Relaxed point defects in AgSSr2F3 (P4/nmm)

Each is one defect in a periodic cell, named by the atoms that it adds and removes. Nearby atoms may have rearranged, and its site needn't be the most stable one. Unless it was free, the lattice is the bulk crystal's, which may come from another functional.

One F vacancy (Ag16F47S16Sr32, charge +1), loosely relaxed in r2SCAN:
111
Lattice="8.154 8.154 0 -8.154 8.154 0 0 0 14.9076" pbc="T T T"
Ag -1.005 1.015 0.024
Ag -1.031 9.17 0.024
Ag 3.058 9.171 0.02
S -3.044 5.081 1.753
S 1.008 5.106 1.753
S 5.108 5.108 1.753
S -7.074 9.172 1.813
S -3.116 9.17 1.812
S 0.998 9.17 1.763
S 5.12 9.171 1.764
S 1.008 13.233 1.753
Sr 3.063 3.201 2.973
Sr -5.097 6.985 2.971
Sr -0.999 3.046 3.132
Sr -1.037 7.143 3.132
Sr 3.058 7.161 3.115
Sr -1.037 11.201 3.13
Sr 3.059 11.181 3.116
Sr -1.001 15.293 3.131
F 3.058 5.123 4.53
F 3.059 13.218 4.53
F 1.171 2.954 4.563
F -3.046 3.053 4.555
F -1.018 5.094 4.556
F 1.01 7.135 4.555
F 5.107 7.134 4.555
F -6.989 7.226 4.563
F -3.21 7.235 4.564
F -1.015 9.172 4.574
F 3.059 9.171 4.561
F 7.133 9.169 4.573
F -3.201 11.115 4.566
F 1.01 11.208 4.555
F -1.018 13.247 4.557
Sr -3.065 5.099 5.991
Sr 1.028 5.089 5.991
Sr 5.09 5.091 5.993
Sr 1.04 9.171 6.004
Sr 5.079 9.172 6.004
Sr 1.028 13.251 5.992
Sr 0.903 1.015 6.078
Sr -2.94 9.171 6.079
F -5.095 9.17 7.254
F -3.065 3.07 7.45
F -5.097 5.107 7.439
F -1.018 5.094 7.447
F 3.06 5.081 7.438
F 1.028 7.119 7.45
F 5.092 7.122 7.45
F 1.025 11.221 7.45
F -1.018 13.248 7.448
F 1 3.05 7.463
F -3.035 7.137 7.463
F -0.979 9.167 7.483
F 3.059 9.171 7.46
F 7.097 9.174 7.484
F -3.034 11.202 7.463
F 0.998 15.293 7.463
Sr -1.039 3.073 8.933
Sr 3.06 3.06 8.896
Sr -5.095 7.128 8.896
Sr -0.998 7.115 8.934
Sr 3.06 7.129 8.915
Sr 7.116 7.117 8.933
Sr -0.999 11.225 8.933
Sr 3.057 11.214 8.915
F 1.024 3.056 10.342
F -5.097 5.107 10.342
F 3.059 5.082 10.342
F -7.13 7.133 10.342
F -3.061 7.134 10.342
F -5.095 9.171 10.294
F -3.06 11.209 10.343
F -1.018 5.094 10.369
F 1.029 7.127 10.363
F 5.09 7.129 10.363
F -1.014 9.17 10.353
F 3.059 9.171 10.353
F 7.131 9.172 10.353
F 1.027 11.214 10.364
F 5.089 11.215 10.363
F -1.018 13.248 10.368
Sr -3.062 5.101 11.786
Sr 1.026 5.088 11.789
Sr -7.134 9.171 11.769
Sr -3.056 9.171 11.769
Sr 1.021 9.171 11.789
Sr 5.096 9.172 11.789
Sr -3.061 13.242 11.786
Sr 1.025 13.255 11.787
S -1.005 3.048 13.162
S -5.094 7.137 13.156
S -1.032 7.141 13.162
S 3.06 7.135 13.159
S -5.096 11.205 13.156
S -1.032 11.202 13.162
S 3.059 11.208 13.159
S -1.004 15.294 13.162
Ag 1.016 3.045 14.9
Ag -1.017 5.093 14.892
Ag 3.058 5.104 14.885
Ag -7.137 7.138 14.901
Ag -3.051 7.139 14.9
Ag 1.016 7.143 14.889
Ag 5.102 7.144 14.89
Ag -5.095 9.169 14.893
Ag -3.054 11.199 14.9
Ag 1.014 11.197 14.89
Ag 5.103 11.196 14.89
Ag -1.02 13.247 14.894
Ag 3.059 13.235 14.885

One S vacancy (Ag16F48S15Sr32, charge +2), loosely relaxed in r2SCAN:
111
Lattice="8.154 8.154 0 -8.154 8.154 0 0 0 14.9076" pbc="T T T"
Ag -1.039 5.128 0.006
Ag 3.072 5.126 0.006
Ag 1.017 7.129 0.01
Ag -1.05 9.17 0.045
Ag 3.089 9.168 0.044
Ag 1.021 11.209 0.008
Ag -1.032 13.215 0.008
Ag 3.071 13.215 0.007
S 1.019 4.918 1.746
S -3.232 9.171 1.745
S 1.019 9.173 1.736
S 5.27 9.173 1.745
S 1.019 13.427 1.747
S -3.057 5.096 1.773
S 5.096 5.096 1.773
Sr -1.018 7.132 3.143
Sr 3.057 7.132 3.141
Sr -1.018 11.213 3.14
Sr 3.057 11.214 3.143
Sr -1.09 3.129 3.181
Sr -5.026 7.061 3.179
Sr -5.023 11.283 3.181
Sr -1.091 15.214 3.181
F -0.986 1.017 4.476
F 1.02 3.021 4.477
F 1.02 7.122 4.525
F -7.135 7.169 4.478
F -5.127 9.171 4.477
F -1.03 9.173 4.523
F 3.069 9.173 4.523
F 1.019 11.223 4.525
F -1.027 5.113 4.578
F 3.067 5.114 4.579
F -3.039 7.125 4.577
F 5.076 7.126 4.578
F -3.037 11.219 4.578
F 5.077 11.219 4.577
F -1.027 13.23 4.579
F 3.066 13.232 4.579
Sr 1.02 1.019 6.002
Sr 1.019 5.091 6.01
Sr -3.06 9.172 6.011
Sr 1.02 9.172 5.993
Sr 5.1 9.173 6.011
Sr 1.02 13.254 6.011
Sr -3.057 5.094 6.055
Sr 5.097 5.096 6.054
F -1.015 1.018 7.433
F 1.02 3.053 7.433
F -7.134 7.138 7.434
F 1.02 7.134 7.442
F -5.099 9.173 7.433
F -1.018 9.172 7.443
F 3.057 9.172 7.442
F 1.02 11.21 7.442
F -1.011 5.094 7.464
F 3.051 5.094 7.464
F -3.059 7.141 7.464
F 5.097 7.141 7.464
F -3.058 11.203 7.464
F 5.098 11.203 7.464
F -1.011 13.25 7.464
F 3.051 13.251 7.465
Sr -1.019 3.057 8.904
Sr 3.056 3.056 8.905
Sr -5.097 7.135 8.905
Sr -1.019 7.134 8.908
Sr 3.057 7.135 8.908
Sr 7.135 7.134 8.904
Sr -1.017 11.21 8.908
Sr 3.057 11.21 8.908
F 1.019 3.062 10.346
F -5.09 9.173 10.345
F 7.129 9.173 10.345
F 1.019 15.283 10.345
F -3.055 3.057 10.365
F -5.096 5.099 10.366
F -1.02 5.092 10.365
F 3.059 5.092 10.366
F -3.06 7.134 10.365
F 1.019 7.142 10.357
F 5.099 7.134 10.364
F -1.011 9.173 10.358
F 3.049 9.173 10.357
F -3.061 11.212 10.364
F 1.02 11.203 10.358
F -1.02 13.253 10.365
Sr -7.134 9.171 11.738
Sr -3.057 5.096 11.755
Sr 1.019 5.111 11.75
Sr 5.097 5.096 11.757
Sr -3.044 9.173 11.751
Sr 1.02 9.171 11.788
Sr 5.081 9.171 11.75
Sr 1.018 13.236 11.751
S -0.987 3.022 13.183
S 3.022 3.023 13.185
S -1.026 7.131 13.179
S 3.063 7.13 13.179
S -5.129 7.168 13.184
S 7.168 7.169 13.185
S -1.025 11.214 13.179
S 3.064 11.215 13.179
Ag 1.015 3.143 14.806
Ag -5.007 9.173 14.816
Ag 7.042 9.171 14.816
Ag 1.02 15.202 14.805
Ag -3.082 3.087 14.893
Ag -3.038 7.102 14.891
Ag 5.073 7.096 14.891
Ag -3.033 11.243 14.892

One S vacancy (Ag16F48S15Sr32, charge +1, atomic moments summing to 0.5 μB), loosely relaxed in r2SCAN:
111
Lattice="8.154 8.154 0 -8.154 8.154 0 0 0 14.9076" pbc="T T T"
Ag -0.967 1.018 0.039
Ag 1.018 2.988 0.036
Ag 1.018 7.135 0.005
Ag -7.136 7.203 0.036
Ag -5.15 9.173 0.04
Ag -1.047 9.17 0.026
Ag 3.085 9.168 0.026
Ag 1.019 11.203 0.004
S 1.02 5.001 1.743
S -3.152 9.173 1.745
S 1.019 9.172 1.748
S 5.19 9.171 1.745
S 1.018 13.344 1.743
S -3.058 5.095 1.763
S 5.097 5.095 1.763
Sr -1.082 3.119 3.136
Sr 3.121 3.12 3.138
Sr -5.034 7.072 3.136
Sr -1.021 7.133 3.126
Sr 3.059 7.133 3.126
Sr 7.072 7.071 3.138
Sr -1.02 11.212 3.125
Sr 3.06 11.212 3.126
F -0.99 1.018 4.472
F 1.019 3.027 4.472
F 1.02 7.127 4.537
F -7.135 7.164 4.472
F -5.126 9.173 4.471
F -1.026 9.173 4.537
F 3.065 9.172 4.537
F 1.02 11.218 4.537
F -1.024 5.105 4.569
F 3.063 5.106 4.57
F -3.048 7.129 4.569
F 5.086 7.129 4.57
F -3.047 11.216 4.57
F 5.087 11.216 4.569
F -1.024 13.239 4.569
F 3.063 13.24 4.569
Sr 1.019 1.018 5.987
Sr -3.057 5.095 6.031
Sr 1.019 5.09 6
Sr 5.096 5.095 6.031
Sr -3.063 9.172 6
Sr 1.02 9.173 5.998
Sr 5.101 9.172 6
Sr 1.019 13.255 6
F -1.014 1.018 7.428
F 1.02 3.052 7.428
F -7.135 7.139 7.429
F 1.019 7.13 7.442
F -5.101 9.173 7.428
F -1.023 9.172 7.442
F 3.062 9.173 7.442
F 1.019 11.215 7.442
F -1.015 5.093 7.458
F 3.054 5.094 7.458
F -3.06 7.139 7.458
F 5.098 7.138 7.458
F -3.059 11.207 7.458
F 5.099 11.207 7.458
F -1.015 13.251 7.458
F 3.053 13.252 7.458
Sr -1.015 3.053 8.908
Sr 3.054 3.053 8.908
Sr -5.101 7.139 8.908
Sr -1.015 7.138 8.909
Sr 3.053 7.138 8.909
Sr 7.139 7.137 8.908
Sr -1.015 11.207 8.909
Sr 3.054 11.207 8.909
F 1.02 3.059 10.346
F -5.094 9.173 10.347
F 7.133 9.172 10.346
F 1.019 15.286 10.346
F -3.056 3.058 10.355
F -5.095 5.098 10.355
F -1.021 5.093 10.355
F 3.06 5.094 10.355
F -3.06 7.133 10.355
F 1.019 7.134 10.353
F 5.098 7.132 10.355
F -1.019 9.172 10.354
F 3.058 9.172 10.354
F -3.059 11.212 10.354
F 1.02 11.211 10.353
F -1.021 13.251 10.355
Sr 1.019 1.018 11.778
Sr -3.058 5.095 11.781
Sr 1.019 5.096 11.777
Sr 5.096 5.095 11.781
Sr -3.057 9.173 11.776
Sr 1.019 9.172 11.781
Sr 5.096 9.172 11.777
Sr 1.02 13.249 11.776
S -1.003 3.042 13.179
S 3.042 3.042 13.179
S -5.113 7.149 13.18
S -1.02 7.134 13.167
S 3.058 7.134 13.167
S -1.02 11.21 13.167
S 3.058 11.211 13.167
S -1.003 15.303 13.179
Ag -3.057 3.066 14.885
Ag -1.013 5.1 14.901
Ag 3.048 5.099 14.901
Ag -3.063 7.122 14.885
Ag 5.1 7.118 14.885
Ag -3.059 11.222 14.885
Ag -1.007 13.241 14.9
Ag 3.046 13.242 14.901

One Ag vacancy (Ag15F48S16Sr32, charge -1), loosely relaxed in r2SCAN:
111
Lattice="8.154 8.154 0 -8.154 8.154 0 0 0 14.9076" pbc="T T T"
Ag -3.045 3.065 0
Ag 2.925 4.949 0.047
Ag -0.905 4.971 0.005
Ag -5.09 5.124 0.016
Ag 3.059 9.164 0.006
Ag -3.211 11.046 0.029
Ag -1.028 13.245 0.007
S -3.052 5.101 1.74
S 5.087 5.088 1.731
S 5.106 9.169 1.742
S 1.013 13.258 1.742
S 1.015 5.122 1.779
S -3.032 9.168 1.784
S 1.032 9.187 1.757
S 0.994 0.993 1.851
Sr -1.012 3.07 3.098
Sr 3.065 3.065 3.132
Sr -5.084 7.141 3.095
Sr -1.015 7.137 3.103
Sr 3.05 7.13 3.107
Sr 7.123 7.123 3.107
Sr -1.023 11.204 3.106
Sr 3.065 11.22 3.105
F -3.054 3.058 4.555
F 1.021 3.062 4.567
F -5.096 5.1 4.556
F -1.018 5.097 4.564
F 3.06 5.096 4.569
F -3.057 7.135 4.563
F 1.022 7.144 4.574
F 5.093 7.133 4.561
F -5.092 9.175 4.568
F -1.01 9.176 4.574
F 3.059 9.178 4.558
F 7.132 9.174 4.559
F -3.057 11.215 4.568
F 1.023 11.213 4.558
F -1.022 13.247 4.561
F 1.02 15.286 4.558
Sr 1.017 1.017 5.991
Sr -3.056 5.097 5.987
Sr 1.018 5.102 5.995
Sr 5.098 5.099 5.998
Sr -3.052 9.172 5.995
Sr 1.021 9.175 5.997
Sr 5.098 9.173 5.988
Sr 1.019 13.252 5.989
F -3.058 3.059 7.445
F -5.095 5.097 7.445
F -1.019 1.02 7.452
F 1.019 3.059 7.453
F -1.02 5.099 7.454
F 3.058 5.097 7.455
F -7.134 7.135 7.451
F -3.056 7.134 7.453
F 1.02 7.136 7.461
F 5.096 7.136 7.454
F -5.095 9.174 7.454
F -1.018 9.174 7.461
F 3.06 9.172 7.453
F -3.057 11.212 7.455
F 1.018 11.214 7.453
F -1.019 13.25 7.453
Sr -1.023 3.061 8.912
Sr 3.06 3.061 8.916
Sr -5.094 7.13 8.911
Sr -1.019 7.135 8.92
Sr 3.058 7.135 8.918
Sr 7.134 7.133 8.908
Sr -1.019 11.213 8.918
Sr 3.056 11.212 8.909
F 1.016 3.057 10.339
F -1.019 5.097 10.344
F 3.058 5.101 10.348
F -7.137 7.135 10.339
F -3.058 7.135 10.343
F 5.1 7.139 10.346
F -5.097 9.17 10.34
F 3.055 9.174 10.347
F 7.135 9.171 10.34
F -3.055 11.212 10.347
F 1.019 11.209 10.348
F 5.088 11.21 10.333
F 3.056 13.243 10.334
F -1.016 13.253 10.347
F 1.02 7.132 10.351
F -1.024 9.175 10.352
Sr 1.014 1.015 11.776
Sr -3.06 5.094 11.804
Sr 1.008 5.091 11.81
Sr 5.107 5.108 11.801
Sr -3.065 9.162 11.81
Sr 1.013 9.168 11.799
Sr 5.101 9.183 11.801
Sr 1.028 13.255 11.8
S -1.043 3.063 13.125
S 3.084 3.088 13.056
S -5.091 7.11 13.128
S 3.046 11.201 13.15
S -1.025 7.132 13.165
S 3.066 7.129 13.163
S -1.03 11.218 13.165
S -1.008 15.297 13.176
Ag -0.874 1.172 14.875
Ag 2.029 2.049 14.905
Ag 1.013 7.105 14.89
Ag 5.103 7.134 14.901
Ag -6.995 7.286 14.864
Ag -3.174 7.26 14.901
Ag -1.032 9.165 14.906
Ag 1.018 11.219 14.901

One Sr vacancy (Ag16F48S16Sr31, charge -2), loosely relaxed in r2SCAN:
111
Lattice="8.154 8.154 0 -8.154 8.154 0 0 0 14.9076" pbc="T T T"
Ag -0.997 5.084 0.036
Ag 3.028 5.074 0.038
Ag -3.039 7.129 0.019
Ag 1.02 7.133 0.001
Ag 5.071 7.116 0.018
Ag -1.016 9.174 0.014
Ag 3.059 9.173 0.016
Ag -3.045 11.213 0.019
Ag 1.021 11.215 0.002
Ag 5.082 11.217 0.018
Ag -1.004 13.257 0.033
Ag 3.042 13.26 0.034
S 1.021 1.023 1.725
S -3.056 5.098 1.816
S 1.02 5.118 1.787
S 5.098 5.098 1.816
S -3.039 9.176 1.784
S 1.021 9.177 1.796
S 5.081 9.175 1.783
S 1.02 13.237 1.785
Sr -1.019 3.061 3.096
Sr 3.06 3.06 3.096
Sr -5.093 7.137 3.096
Sr -1.016 7.139 3.132
Sr 3.056 7.138 3.132
Sr 7.134 7.136 3.097
Sr -1.017 11.211 3.132
Sr 3.057 11.212 3.132
F 1.02 3.069 4.514
F -5.086 9.175 4.516
F 7.126 9.175 4.515
F 1.02 15.281 4.514
F -3.054 3.059 4.566
F -5.097 5.101 4.567
F -1.017 5.096 4.566
F 3.057 5.096 4.567
F -3.059 7.138 4.566
F 1.02 7.142 4.58
F 5.099 7.137 4.566
F -1.014 9.175 4.579
F 3.054 9.175 4.579
F -3.059 11.212 4.566
F 1.02 11.209 4.578
F -1.017 13.254 4.566
Sr 1.02 1.021 5.951
Sr -3.057 5.097 6.007
Sr 1.02 5.09 6.006
Sr 5.097 5.097 6.007
Sr -3.064 9.175 6.005
Sr 1.02 9.175 6.022
Sr 5.105 9.175 6.004
Sr 1.02 13.26 6.005
F -1.004 1.021 7.374
F 1.02 3.045 7.373
F -1.02 5.106 7.45
F 3.06 5.107 7.449
F -3.048 7.135 7.45
F 5.088 7.135 7.449
F -7.135 7.151 7.373
F -5.109 9.175 7.374
F -3.048 11.214 7.45
F -1.02 13.242 7.449
F 1.02 7.136 7.465
F -1.019 9.175 7.466
F 3.059 9.175 7.466
F 1.02 11.214 7.465
F 5.088 11.214 7.451
F 3.06 13.243 7.45
Sr -1 3.042 8.928
Sr 3.041 3.044 8.927
Sr -1.028 7.126 8.937
Sr 3.067 7.126 8.937
Sr -5.114 7.154 8.928
Sr 7.153 7.152 8.927
Sr -1.027 11.224 8.937
Sr 3.067 11.223 8.938
F 1.022 3.308 10.167
F -4.844 9.177 10.168
F 6.884 9.173 10.167
F 1.018 15.041 10.167
F -3.075 3.093 10.373
F -5.062 5.08 10.373
F -1.054 5.116 10.373
F 3.093 5.116 10.373
F -3.04 7.103 10.372
F 1.02 7.13 10.361
F 5.08 7.102 10.372
F -1.026 9.175 10.361
F 3.066 9.174 10.362
F -3.039 11.247 10.372
F 1.019 11.22 10.361
F -1.053 13.234 10.373
Sr 1.02 5.031 11.784
Sr -3.057 5.098 11.82
Sr 5.097 5.098 11.82
Sr -3.121 9.175 11.79
Sr 1.02 9.175 11.798
Sr 5.162 9.174 11.79
Sr 1.02 13.318 11.786
S -1.092 3.124 13.199
S -5.024 7.071 13.2
S 7.063 7.071 13.201
S -0.999 7.153 13.173
S 3.039 7.152 13.173
S -1 11.197 13.173
S 3.04 11.196 13.173
S -5.024 11.278 13.2
Ag 1.012 2.986 14.758
Ag -7.137 7.186 14.771
Ag -5.098 9.168 14.815
Ag 7.125 9.164 14.823

One interstitial S atom (Ag16F48S17Sr32, charge -2), loosely relaxed in r2SCAN:
113
Lattice="8.154 8.154 0 -8.154 8.154 0 0 0 14.9076" pbc="T T T"
Ag -3.041 3.082 0.02
Ag -5.066 5.178 0.036
Ag 3.08 9.155 0.025
Ag 1.062 11.245 0.019
Ag -0.971 5.116 0.11
Ag 0.996 7.131 0.107
Ag 5.105 7.073 0.101
Ag -2.983 7.202 0.093
Ag -1.034 9.239 0.135
Ag 7.14 9.158 0.115
Ag -1.075 13.21 0.116
Ag 0.956 15.3 0.1
S 3.035 3.041 0.637
S -3.105 5.048 1.785
S 1.063 9.217 1.788
S 5.045 9.211 1.785
S 1.057 13.2 1.786
S 0.845 5.266 1.94
S 5.253 5.255 1.947
S -7.317 8.988 1.935
S -2.895 8.996 1.945
Sr -1.003 3.053 3.133
Sr -5.1 7.148 3.135
Sr 3.051 7.114 3.137
Sr -1.042 11.207 3.14
Sr 3.057 11.209 3.128
Sr -1.022 7.132 3.238
Sr 7.128 7.128 3.243
Sr 3.058 3.057 3.369
F 0.977 3.053 4.648
F -5.1 9.13 4.65
F 3.053 9.18 4.583
F 1.025 11.207 4.583
F 5.086 11.208 4.582
F 3.056 13.237 4.584
F -1.051 5.065 4.655
F 3.052 5.133 4.652
F -3.087 7.101 4.656
F 1.04 7.158 4.658
F 5.063 7.16 4.659
F -0.996 9.194 4.658
F 7.102 9.198 4.657
F -3.02 11.205 4.652
F -0.994 13.217 4.66
F 1.045 15.254 4.657
Sr 1.006 1.005 6.037
Sr -3.077 5.074 6.012
Sr 1.005 5.099 6.037
Sr 5.1 5.1 6.037
Sr -3.053 9.157 6.038
Sr 1.031 9.184 6.011
Sr 5.075 9.187 6.012
Sr 1.034 13.228 6.013
F 1.008 3.053 7.466
F -1.039 5.097 7.478
F 3.053 5.095 7.466
F -3.055 7.113 7.478
F 1.006 7.145 7.477
F 5.096 7.146 7.477
F -5.1 9.16 7.466
F -1.008 9.16 7.478
F 3.051 9.203 7.471
F 7.115 9.162 7.478
F -3.058 11.206 7.465
F 1.049 11.205 7.472
F 5.054 11.207 7.474
F -1.007 13.249 7.478
F 3.055 13.205 7.473
F 1.01 15.268 7.478
Sr -1.077 3.052 8.885
Sr -5.1 7.075 8.884
Sr -1.025 7.127 8.919
Sr 7.128 7.127 8.917
Sr 3.05 7.177 8.882
Sr -0.977 11.203 8.884
Sr 3.05 3.049 8.996
Sr 3.049 11.202 8.962
F 0.886 3.049 10.224
F 3.046 5.214 10.221
F -5.104 9.037 10.223
F -2.94 11.2 10.221
F -1.059 5.093 10.331
F -3.059 7.092 10.33
F 1.007 7.16 10.333
F 5.091 7.159 10.33
F -0.995 9.16 10.334
F 7.093 9.16 10.331
F -0.997 13.245 10.333
F 1.007 15.245 10.329
F 3.048 9.17 10.372
F 1.016 11.202 10.373
F 5.082 11.203 10.373
F 3.05 13.234 10.372
Sr 1.013 5.085 11.697
Sr 5.08 5.085 11.691
Sr -7.14 9.164 11.695
Sr -3.071 9.163 11.695
Sr -3.054 5.099 11.814
Sr 0.999 9.152 11.816
Sr 5.098 9.151 11.815
Sr 0.999 13.252 11.815
S -5.103 11.203 12.33
S -1.105 3.044 13.109
S -5.109 7.052 13.108
S 3.045 7.197 13.118
S -0.954 11.196 13.119
S 3.051 11.203 13.15
S -1.03 7.121 13.16
S 7.12 7.119 13.161
Ag -2.983 11.202 14.433
Ag 0.884 3.04 14.472
Ag 3.028 5.21 14.499
Ag -5.114 9.017 14.515

One interstitial S atom (Ag16F48S17Sr32, charge -1, atomic moments summing to 0.7 μB), loosely relaxed in r2SCAN:
113
Lattice="8.154 8.154 0 -8.154 8.154 0 0 0 14.9076" pbc="T T T"
Ag 4.742 11.205 0.042
Ag 2.837 5.398 0.06
Ag -4.905 5.583 0.089
Ag 0.585 7.251 0.093
Ag -2.556 7.403 0.06
Ag 3.088 8.781 0.069
Ag 6.992 9.249 0.131
Ag 1.555 11.313 0.101
Ag 0.663 15.217 0.105
Ag -1.124 4.936 0.154
Ag -0.983 9.748 0.229
Ag -0.985 12.833 0.207
S -5.293 10.97 0.52
S -3.109 5.054 1.806
S 1.065 9.23 1.771
S 5.022 9.186 1.787
S 1.06 13.202 1.789
S 0.885 5.291 1.867
S -7.327 8.948 1.905
S -2.88 9.035 1.918
S -2.968 13.337 1.868
Sr -1.005 3.028 3.138
Sr -5.106 7.148 3.185
Sr 3.046 7.137 3.168
Sr 7.102 7.112 3.228
Sr -1.011 11.207 3.222
Sr 3.078 11.207 3.178
Sr -1.016 7.134 3.253
Sr -5.065 11.236 3.298
F -3.046 3.051 4.593
F 1.006 3.057 4.595
F -1.033 5.06 4.617
F 3.062 5.128 4.623
F -3.077 7.108 4.65
F 1.038 7.158 4.65
F 5.064 7.151 4.639
F -5.087 9.164 4.617
F 3.057 9.179 4.596
F 7.108 9.182 4.634
F -3.026 11.211 4.637
F 1.038 11.208 4.604
F -1.002 13.23 4.648
F 3.062 13.242 4.594
F 1.031 15.255 4.648
F -0.989 9.186 4.659
Sr 1.014 1.014 6.012
Sr -3.059 5.073 6.026
Sr 1.014 5.093 6.022
Sr 5.101 5.104 6.042
Sr -3.049 9.159 6.039
Sr 1.038 9.181 6.036
Sr 5.091 9.185 6.025
Sr 1.038 13.237 6.032
F -1.018 1.018 7.468
F 1.02 3.053 7.458
F -1.018 5.092 7.468
F 3.056 5.095 7.451
F -3.05 7.12 7.471
F 1.016 7.134 7.468
F 5.103 7.143 7.468
F -5.096 9.167 7.453
F -1.007 9.164 7.476
F 3.063 9.193 7.47
F -3.051 11.208 7.454
F 1.046 11.208 7.479
F 5.087 11.205 7.483
F 3.066 13.223 7.47
F -1.008 13.252 7.472
F 1.022 15.284 7.466
Sr -1.029 3.051 8.909
Sr -5.097 7.106 8.891
Sr -1.013 7.127 8.912
Sr 3.052 7.163 8.882
Sr -5.093 11.208 8.926
Sr -0.984 11.205 8.893
Sr -1.008 15.296 8.905
Sr 3.06 11.203 8.951
F 3.046 5.168 10.231
F -2.983 11.205 10.23
F 0.978 3.049 10.301
F -1.028 5.088 10.324
F -3.052 7.104 10.306
F 1.02 7.158 10.331
F 5.1 7.175 10.297
F -5.101 9.109 10.259
F -0.988 9.167 10.332
F 7.129 9.17 10.339
F 3.05 13.244 10.336
F -0.987 13.253 10.316
F 1.016 15.265 10.324
F 3.049 9.158 10.351
F 1.015 11.198 10.368
F 5.099 11.197 10.355
Sr 1.019 5.123 11.721
Sr 5.107 5.141 11.656
Sr -7.131 9.138 11.731
Sr -3.047 9.145 11.689
Sr -3.066 5.094 11.776
Sr 5.085 9.148 11.793
Sr 1.023 9.154 11.809
Sr 1.015 13.246 11.795
S -5.029 11.259 12.479
S -5.108 7.063 13.001
S -1.02 7.091 13.046
S 3.041 11.179 13.048
S -1.189 3.057 13.112
S 3.074 7.094 13.109
S 7.133 7.147 13.1
S -1.04 11.228 13.09
Ag -3.244 11.329 14.297
Ag 0.781 3.029 14.391
Ag -5.104 8.619 14.837
Ag 5.316 6.866 14.877

One interstitial Ag atom (Ag17F48S16Sr32, charge +1), relaxed in r2SCAN:
113
Lattice="8.154 8.154 0 -8.154 8.154 0 0 0 14.9076" pbc="T T T"
Ag -0.153 1.999 0.03
Ag -0.888 4.981 0.01
Ag -5.02 5.095 0.015
Ag -2.859 7.147 0.005
Ag -7.098 7.228 0.005
Ag 6.36 8.13 0.035
Ag 3.047 9.072 0.018
Ag -4.936 9.213 0.022
Ag 5.17 11.082 0.004
Ag 0.992 11.179 0.005
Ag -1.029 13.301 0.007
Ag 1.849 3.655 0.081
Ag 4.376 6.453 0.066
S -2.964 5.075 1.713
S 1.067 13.252 1.71
S -7.025 9.168 1.808
S 5.129 9.16 1.816
S 1.043 5.081 1.924
S -3.041 9.108 1.898
S 1.156 9.222 1.907
S -2.943 13.235 1.924
Sr -5.026 7.087 3.148
Sr -0.974 3.048 3.205
Sr -0.971 7.113 3.195
Sr 3.122 7.136 3.243
Sr -5.017 11.182 3.246
Sr -0.92 11.205 3.197
Sr 3.133 11.234 3.15
Sr -0.919 15.268 3.205
F -0.946 1.001 4.585
F -3 3.047 4.577
F 1.079 3.036 4.597
F -5.023 5.083 4.568
F -0.959 5.078 4.595
F 3.13 5.08 4.612
F -7.046 7.114 4.575
F -3 7.104 4.581
F 1.076 7.118 4.601
F 5.181 7.121 4.594
F -5.029 9.131 4.584
F -0.946 9.157 4.586
F 3.136 9.185 4.587
F -2.968 11.194 4.601
F 1.109 11.212 4.583
F -0.933 13.236 4.594
Sr -2.993 5.079 6.026
Sr 1.083 5.078 6.036
Sr -7.064 9.15 6.028
Sr -2.984 9.147 6.022
Sr 1.092 9.167 6.021
Sr 5.169 9.162 6.026
Sr -2.977 13.235 6.035
Sr 1.099 13.236 6.027
F -0.947 0.999 7.463
F -2.988 3.039 7.46
F 1.087 3.033 7.462
F -5.023 5.077 7.461
F -0.953 5.075 7.465
F 3.13 5.075 7.463
F -7.06 7.114 7.462
F -2.987 7.112 7.462
F 1.089 7.12 7.461
F 5.172 7.118 7.462
F -5.023 9.147 7.457
F -0.947 9.154 7.46
F 3.129 9.159 7.458
F -2.983 11.188 7.461
F 1.092 11.195 7.462
F -0.941 13.232 7.465
Sr -0.958 3.04 8.902
Sr -5.024 7.11 8.898
Sr -0.953 7.12 8.896
Sr 3.129 7.126 8.89
Sr -5.024 11.184 8.889
Sr -0.942 11.195 8.897
Sr 3.128 11.203 8.897
Sr -0.939 15.273 8.903
F -0.949 1.001 10.34
F 1.088 3.021 10.322
F -3.003 3.055 10.341
F -0.977 5.085 10.337
F 3.129 5.076 10.314
F -7.05 7.104 10.341
F -2.991 7.104 10.347
F 1.087 7.129 10.329
F 5.168 7.132 10.325
F -5.023 9.141 10.331
F -0.947 9.156 10.34
F 3.129 9.169 10.33
F -2.983 11.18 10.328
F 1.097 11.21 10.345
F -0.922 13.228 10.338
F -5.025 5.08 10.355
Sr 1.074 5.069 11.677
Sr -7.057 9.132 11.73
Sr -2.991 9.131 11.722
Sr 1.096 9.187 11.719
Sr 5.161 9.183 11.73
Sr -2.971 13.238 11.682
Sr -3.023 5.085 11.774
Sr 1.125 13.233 11.775
S -1.01 3.108 13.019
S 3.127 7.167 12.998
S -5.028 11.147 13.001
S -0.89 15.211 13.025
S -0.939 7.082 13.116
S -0.944 11.241 13.103
S -5.013 7.145 13.214
S 3.116 11.177 13.214
Ag 1.717 6.318 14.829
Ag 0.076 8.329 14.898
Ag -1.924 9.997 14.902
Ag -3.641 11.944 14.864
